Relaxed structures from a DFT study of CH2C(C)OH adsorbed on Ir(211)

They can include metastable forms and reference structures, such as a clean host or a free molecule. Learned potentials proposed many of the starting structures, and made any amorphous part.

A slab (C3H3Ir72O), relaxed in rev-vdW-DF2 with the first 36 atoms held:
79
Lattice="10.5678 0 0 -2.1136 10.3543 0 0 0 25" pbc="T T F"
Ir 9.511 0.863 6
Ir 7.397 2.589 6
Ir 5.284 4.314 6
Ir 3.17 6.04 6
Ir 1.057 7.766 6
Ir -1.057 9.492 6
Ir 3.523 0 6.788
Ir 1.409 1.726 6.788
Ir -0.705 3.451 6.788
Ir 7.75 5.177 6.788
Ir 5.636 6.903 6.788
Ir 3.523 8.629 6.788
Ir 5.988 0.863 7.575
Ir 3.875 2.589 7.575
Ir 1.761 4.314 7.575
Ir -0.352 6.04 7.575
Ir 8.102 7.766 7.575
Ir 5.988 9.492 7.575
Ir 0 0 8.363
Ir 8.454 1.726 8.363
Ir 6.341 3.451 8.363
Ir 4.227 5.177 8.363
Ir 2.114 6.903 8.363
Ir 0 8.629 8.363
Ir 2.466 0.863 9.151
Ir 0.352 2.589 9.151
Ir 8.806 4.314 9.151
Ir 6.693 6.04 9.151
Ir 4.579 7.766 9.151
Ir 2.466 9.492 9.151
Ir 7.045 0 9.938
Ir 4.932 1.726 9.938
Ir 2.818 3.451 9.938
Ir 0.705 5.177 9.938
Ir -1.409 6.903 9.938
Ir 7.045 8.629 9.938
Ir 9.508 0.855 10.71
Ir 7.389 2.579 10.714
Ir 5.277 4.292 10.704
Ir 3.16 6.018 10.716
Ir 1.039 7.75 10.715
Ir -1.073 9.48 10.706
Ir 1.39 1.704 11.466
Ir 9.84 3.425 11.456
Ir 7.729 5.155 11.462
Ir 5.605 6.882 11.469
Ir 3.508 8.616 11.452
Ir 1.397 10.322 11.476
Ir 5.999 0.86 12.25
Ir 8.107 7.776 12.247
Ir 5.987 9.514 12.241
Ir 3.881 2.597 12.252
Ir 1.755 4.323 12.27
Ir -0.344 6.04 12.264
Ir 4.252 5.137 13.111
Ir 2.091 6.865 13.09
Ir -0.041 8.648 13.113
Ir 10.558 0.005 13.154
Ir 8.454 1.723 13.16
Ir 6.347 3.443 13.152
Ir 2.453 0.841 13.785
Ir 0.342 2.59 13.792
Ir 8.803 4.296 13.786
Ir 6.675 6.022 13.782
Ir 4.623 7.746 13.88
Ir 2.428 9.492 13.911
Ir 4.867 1.663 14.499
Ir 2.773 3.364 14.504
Ir 9.064 6.839 14.491
Ir 7.006 8.566 14.497
Ir 4.915 10.341 14.514
Ir 0.638 5.136 14.578
C 2.826 7.713 14.809
C 2.456 6.817 15.884
H 4.287 6.383 16.038
C 1.108 6.463 16.248
H 0.412 7.314 16.207
O 3.434 6.176 16.514
H 1.036 5.888 17.179

A slab (C3H3Ir72O), relaxed in rev-vdW-DF2 with the first 36 atoms held:
79
Lattice="10.5678 0 0 -2.1136 10.3543 0 0 0 25" pbc="T T F"
Ir 9.511 0.863 6
Ir 7.397 2.589 6
Ir 5.284 4.314 6
Ir 3.17 6.04 6
Ir 1.057 7.766 6
Ir -1.057 9.492 6
Ir 3.523 0 6.788
Ir 1.409 1.726 6.788
Ir -0.705 3.451 6.788
Ir 7.75 5.177 6.788
Ir 5.636 6.903 6.788
Ir 3.523 8.629 6.788
Ir 5.988 0.863 7.575
Ir 3.875 2.589 7.575
Ir 1.761 4.314 7.575
Ir -0.352 6.04 7.575
Ir 8.102 7.766 7.575
Ir 5.988 9.492 7.575
Ir 0 0 8.363
Ir 8.454 1.726 8.363
Ir 6.341 3.451 8.363
Ir 4.227 5.177 8.363
Ir 2.114 6.903 8.363
Ir 0 8.629 8.363
Ir 2.466 0.863 9.151
Ir 0.352 2.589 9.151
Ir 8.806 4.314 9.151
Ir 6.693 6.04 9.151
Ir 4.579 7.766 9.151
Ir 2.466 9.492 9.151
Ir 7.045 0 9.938
Ir 4.932 1.726 9.938
Ir 2.818 3.451 9.938
Ir 0.705 5.177 9.938
Ir -1.409 6.903 9.938
Ir 7.045 8.629 9.938
Ir 9.49 0.849 10.707
Ir 7.377 2.574 10.712
Ir 5.283 4.314 10.696
Ir 3.156 6.02 10.715
Ir 1.043 7.746 10.708
Ir -1.067 9.474 10.716
Ir 9.842 3.431 11.448
Ir 1.397 1.698 11.463
Ir 7.733 5.154 11.46
Ir 5.618 6.879 11.457
Ir 3.506 8.6 11.456
Ir 1.387 10.333 11.469
Ir 3.894 2.612 12.238
Ir 5.995 0.865 12.254
Ir 1.765 4.326 12.255
Ir -0.366 6.074 12.282
Ir 8.091 7.757 12.253
Ir 6.017 9.493 12.264
Ir 8.459 1.73 13.138
Ir 6.335 3.442 13.145
Ir 4.218 5.173 13.147
Ir 2.111 6.911 13.131
Ir 10.534 0.014 13.152
Ir 0.015 8.598 13.259
Ir 0.327 2.621 13.788
Ir 8.79 4.276 13.765
Ir 6.646 5.984 13.779
Ir 4.576 7.75 13.779
Ir 2.511 9.464 13.789
Ir 2.482 0.893 13.885
Ir 4.894 1.652 14.494
Ir 2.759 3.406 14.499
Ir 0.649 5.102 14.502
Ir 9.101 6.752 14.55
Ir 4.886 10.287 14.499
Ir 6.95 8.522 14.566
C -0.794 9.833 14.643
C -1.598 9.64 15.821
C 8.416 8.343 16.145
H 0.643 1.129 16.236
H -1.291 7.529 16.24
O 0.295 0.3 16.656
H 7.877 8.266 17.099

A slab (C3H3Ir72O), relaxed in rev-vdW-DF2 with the first 36 atoms held:
79
Lattice="10.5678 0 0 -2.1136 10.3543 0 0 0 25" pbc="T T F"
Ir 9.511 0.863 6
Ir 7.397 2.589 6
Ir 5.284 4.314 6
Ir 3.17 6.04 6
Ir 1.057 7.766 6
Ir -1.057 9.492 6
Ir 3.523 0 6.788
Ir 1.409 1.726 6.788
Ir -0.705 3.451 6.788
Ir 7.75 5.177 6.788
Ir 5.636 6.903 6.788
Ir 3.523 8.629 6.788
Ir 5.988 0.863 7.575
Ir 3.875 2.589 7.575
Ir 1.761 4.314 7.575
Ir -0.352 6.04 7.575
Ir 8.102 7.766 7.575
Ir 5.988 9.492 7.575
Ir 0 0 8.363
Ir 8.454 1.726 8.363
Ir 6.341 3.451 8.363
Ir 4.227 5.177 8.363
Ir 2.114 6.903 8.363
Ir 0 8.629 8.363
Ir 2.466 0.863 9.151
Ir 0.352 2.589 9.151
Ir 8.806 4.314 9.151
Ir 6.693 6.04 9.151
Ir 4.579 7.766 9.151
Ir 2.466 9.492 9.151
Ir 7.045 0 9.938
Ir 4.932 1.726 9.938
Ir 2.818 3.451 9.938
Ir 0.705 5.177 9.938
Ir -1.409 6.903 9.938
Ir 7.045 8.629 9.938
Ir 9.498 0.843 10.716
Ir 7.388 2.566 10.702
Ir 5.27 4.299 10.708
Ir 3.143 6.033 10.688
Ir 1.036 7.754 10.717
Ir -1.063 9.489 10.705
Ir 1.387 1.705 11.458
Ir 9.847 3.425 11.458
Ir 7.721 5.15 11.472
Ir 5.623 6.876 11.465
Ir 3.499 8.607 11.454
Ir 1.393 10.332 11.458
Ir 8.115 7.779 12.245
Ir 6 0.886 12.267
Ir 3.876 2.576 12.252
Ir 1.782 4.315 12.262
Ir -0.356 6.049 12.257
Ir 5.995 9.496 12.254
Ir 10.56 0.002 13.149
Ir 8.449 1.734 13.135
Ir 4.191 5.216 13.116
Ir 2.109 6.905 13.129
Ir -0.007 8.629 13.144
Ir 6.341 3.413 13.234
Ir 2.431 0.843 13.784
Ir 0.343 2.578 13.786
Ir 8.842 4.291 13.793
Ir 4.549 7.793 13.789
Ir 2.455 9.461 13.784
Ir 6.67 6.032 13.909
Ir 4.829 1.583 14.549
Ir 2.816 3.397 14.53
Ir 0.655 5.119 14.499
Ir 9.097 6.822 14.498
Ir 6.979 8.561 14.498
Ir 4.889 10.277 14.502
C 5.432 4.595 14.617
C 4.694 4.078 15.78
C 5.126 2.748 16.282
H 4.011 5.809 16.264
H 6.204 2.708 16.507
O 4.205 4.955 16.712
H 4.527 2.399 17.134

A slab (C3H3Ir72O), relaxed in rev-vdW-DF2 with the first 36 atoms held:
79
Lattice="10.5678 0 0 -2.1136 10.3543 0 0 0 25" pbc="T T F"
Ir 9.511 0.863 6
Ir 7.397 2.589 6
Ir 5.284 4.314 6
Ir 3.17 6.04 6
Ir 1.057 7.766 6
Ir -1.057 9.492 6
Ir 3.523 0 6.788
Ir 1.409 1.726 6.788
Ir -0.705 3.451 6.788
Ir 7.75 5.177 6.788
Ir 5.636 6.903 6.788
Ir 3.523 8.629 6.788
Ir 5.988 0.863 7.575
Ir 3.875 2.589 7.575
Ir 1.761 4.314 7.575
Ir -0.352 6.04 7.575
Ir 8.102 7.766 7.575
Ir 5.988 9.492 7.575
Ir 0 0 8.363
Ir 8.454 1.726 8.363
Ir 6.341 3.451 8.363
Ir 4.227 5.177 8.363
Ir 2.114 6.903 8.363
Ir 0 8.629 8.363
Ir 2.466 0.863 9.151
Ir 0.352 2.589 9.151
Ir 8.806 4.314 9.151
Ir 6.693 6.04 9.151
Ir 4.579 7.766 9.151
Ir 2.466 9.492 9.151
Ir 7.045 0 9.938
Ir 4.932 1.726 9.938
Ir 2.818 3.451 9.938
Ir 0.705 5.177 9.938
Ir -1.409 6.903 9.938
Ir 7.045 8.629 9.938
Ir 9.491 0.849 10.703
Ir 7.381 2.571 10.716
Ir 5.282 4.308 10.705
Ir 3.163 6.018 10.717
Ir 1.056 7.737 10.688
Ir -1.069 9.475 10.707
Ir 1.388 1.692 11.472
Ir 9.841 3.43 11.458
Ir 7.734 5.151 11.459
Ir 5.617 6.882 11.458
Ir 3.506 8.601 11.454
Ir 1.386 10.336 11.465
Ir 3.886 2.604 12.245
Ir 5.992 0.871 12.255
Ir 1.771 4.313 12.257
Ir -0.355 6.061 12.263
Ir 8.09 7.764 12.252
Ir 6.009 9.507 12.267
Ir 8.464 1.723 13.135
Ir 6.345 3.445 13.149
Ir 4.229 5.17 13.144
Ir 2.117 6.899 13.128
Ir 0.046 8.602 13.116
Ir 8.418 10.347 13.235
Ir 0.323 2.619 13.792
Ir 8.799 4.303 13.786
Ir 6.68 6.003 13.784
Ir 4.553 7.749 13.784
Ir 2.5 9.467 13.789
Ir 2.463 0.839 13.909
Ir 4.879 1.647 14.498
Ir 2.752 3.375 14.498
Ir 0.658 5.117 14.5
Ir 9.106 6.89 14.529
Ir 4.865 10.297 14.503
Ir 6.927 8.5 14.55
C -0.811 9.692 14.617
C -1.168 8.864 15.78
H 0.663 8.529 16.262
C 8.011 9.023 16.284
H 7.758 10.072 16.507
O -0.211 8.557 16.711
H 7.792 8.368 17.138

A slab (C3H3Ir72O), relaxed in rev-vdW-DF2 with the first 36 atoms held:
79
Lattice="10.5678 0 0 -2.1136 10.3543 0 0 0 25" pbc="T T F"
Ir 9.511 0.863 6
Ir 7.397 2.589 6
Ir 5.284 4.314 6
Ir 3.17 6.04 6
Ir 1.057 7.766 6
Ir -1.057 9.492 6
Ir 3.523 0 6.788
Ir 1.409 1.726 6.788
Ir -0.705 3.451 6.788
Ir 7.75 5.177 6.788
Ir 5.636 6.903 6.788
Ir 3.523 8.629 6.788
Ir 5.988 0.863 7.575
Ir 3.875 2.589 7.575
Ir 1.761 4.314 7.575
Ir -0.352 6.04 7.575
Ir 8.102 7.766 7.575
Ir 5.988 9.492 7.575
Ir 0 0 8.363
Ir 8.454 1.726 8.363
Ir 6.341 3.451 8.363
Ir 4.227 5.177 8.363
Ir 2.114 6.903 8.363
Ir 0 8.629 8.363
Ir 2.466 0.863 9.151
Ir 0.352 2.589 9.151
Ir 8.806 4.314 9.151
Ir 6.693 6.04 9.151
Ir 4.579 7.766 9.151
Ir 2.466 9.492 9.151
Ir 7.045 0 9.938
Ir 4.932 1.726 9.938
Ir 2.818 3.451 9.938
Ir 0.705 5.177 9.938
Ir -1.409 6.903 9.938
Ir 7.045 8.629 9.938
Ir 9.499 0.845 10.714
Ir 7.383 2.576 10.723
Ir 5.272 4.303 10.708
Ir 3.156 6.024 10.716
Ir 1.039 7.747 10.716
Ir -1.07 9.476 10.711
Ir 3.501 8.608 11.449
Ir 1.384 1.696 11.459
Ir 9.848 3.427 11.455
Ir 7.713 5.153 11.491
Ir 5.613 6.862 11.484
Ir 1.383 10.324 11.462
Ir 5.985 0.86 12.246
Ir 3.862 2.578 12.209
Ir 5.992 9.499 12.246
Ir 1.769 4.311 12.256
Ir -0.348 6.042 12.253
Ir 8.097 7.76 12.259
Ir 10.566 0 13.145
Ir 8.444 1.731 13.135
Ir 2.125 6.883 13.132
Ir 0.001 8.628 13.141
Ir 6.346 3.461 13.173
Ir 4.247 5.166 13.188
Ir 2.434 0.84 13.782
Ir 0.334 2.568 13.78
Ir 8.841 4.299 13.786
Ir 4.551 7.795 13.775
Ir 2.448 9.446 13.773
Ir 6.716 6.098 13.912
Ir 4.86 1.64 14.488
Ir 2.778 3.383 14.522
Ir 0.665 5.1 14.501
Ir 9.168 6.847 14.506
Ir 6.989 8.644 14.501
Ir 4.855 10.301 14.496
C 4.875 3.765 14.763
C 5.736 4.31 15.804
C 6.005 5.716 15.945
H 5.092 6.321 16.024
H 6.207 2.55 16.287
O 6.375 3.487 16.614
H 6.733 5.945 16.728
